Relaxed structures from a DFT study of the fcc Ir(111) / about 5 Å of melt-quenched TiN / fcc Ir(111) junction

They can include metastable forms and reference structures, such as a clean host or a free molecule. Learned potentials proposed many of the starting structures, and made any amorphous part.

One of the parted halves (Ir60N17Ti17), relaxed in r2SCAN with the first 24 atoms held:
94
Lattice="9.4182 0 0 -4.7091 8.1564 0 0 0 38" pbc="T T F"
Ir -0.106 0.381 29.09
Ir 4.603 0.381 29.09
Ir 2.248 1.741 29.09
Ir 6.957 1.741 29.09
Ir -0.106 3.1 29.09
Ir 4.603 3.1 29.09
Ir -2.461 4.46 29.09
Ir 2.248 4.46 29.09
Ir -0.106 5.819 29.09
Ir 4.603 5.819 29.09
Ir -2.461 7.178 29.09
Ir 2.248 7.178 29.09
Ir 1.463 0.381 31.31
Ir 6.172 0.381 31.31
Ir -0.891 1.741 31.31
Ir 3.818 1.741 31.31
Ir 1.463 3.1 31.31
Ir 6.172 3.1 31.31
Ir -0.891 4.46 31.31
Ir 3.818 4.46 31.31
Ir -3.246 5.819 31.31
Ir 1.463 5.819 31.31
Ir -0.891 7.178 31.31
Ir 3.818 7.178 31.31
N 0.049 6.697 16.834
N 7.68 2.793 17.008
N 3.459 5.474 17.009
Ti 2.036 6.796 17.241
N 7.902 0.126 17.518
N 4.253 1.8 17.502
Ti -1.205 8.142 17.541
N 1.391 0.228 17.634
Ti -0.114 1.629 17.656
Ti 3.176 3.617 17.678
Ti 6.272 1.636 17.78
N 1.283 3.298 17.78
Ti 4.77 6.834 17.801
Ti -2.428 4.315 17.944
Ti 0.275 4.976 17.884
N -3.028 6.009 18.78
N 5.906 3.312 19.032
N 1.364 6.077 19.036
N -0.913 4.346 19.226
N -1.114 7.767 19.402
N 3.422 3.925 19.524
N -0.207 1.676 19.568
N 6.319 1.058 19.688
N 4.239 6.714 19.659
Ti 1.527 0.048 19.833
Ti 4.356 2.097 20.084
Ti 1.186 3.092 20.053
Ti 5.221 4.931 20.131
Ti 8.092 0.189 20.245
Ti -1.521 5.925 20.224
Ti 0.65 7.604 20.183
Ti 7.524 2.847 20.275
Ti 2.674 5.581 20.335
N 2.398 1.677 20.352
Ir -2.46 4.474 22.287
Ir -0.084 5.86 22.32
Ir 2.263 1.721 22.403
Ir -0.125 3.127 22.434
Ir 4.656 3.116 22.365
Ir -2.513 7.143 22.383
Ir 2.258 7.196 22.359
Ir -0.073 0.375 22.46
Ir 4.627 0.404 22.479
Ir 7.015 1.719 22.489
Ir 2.213 4.444 22.475
Ir 4.577 5.779 22.494
Ir -0.893 7.163 24.636
Ir 1.495 0.385 24.673
Ir 6.154 0.369 24.708
Ir -0.886 1.751 24.665
Ir 3.812 1.764 24.658
Ir 1.46 3.075 24.689
Ir 6.179 3.097 24.679
Ir -0.886 4.475 24.658
Ir 3.821 4.458 24.667
Ir -3.24 5.819 24.685
Ir 1.474 5.811 24.698
Ir 3.823 7.195 24.689
Ir 3.043 0.377 26.886
Ir 7.736 0.386 26.897
Ir 0.672 1.734 26.896
Ir 5.387 1.743 26.898
Ir -1.677 3.1 26.889
Ir 3.034 3.107 26.893
Ir 0.677 4.457 26.894
Ir 5.393 4.459 26.894
Ir -1.675 5.816 26.889
Ir 3.039 5.826 26.895
Ir -4.028 7.179 26.897
Ir 0.674 7.169 26.896
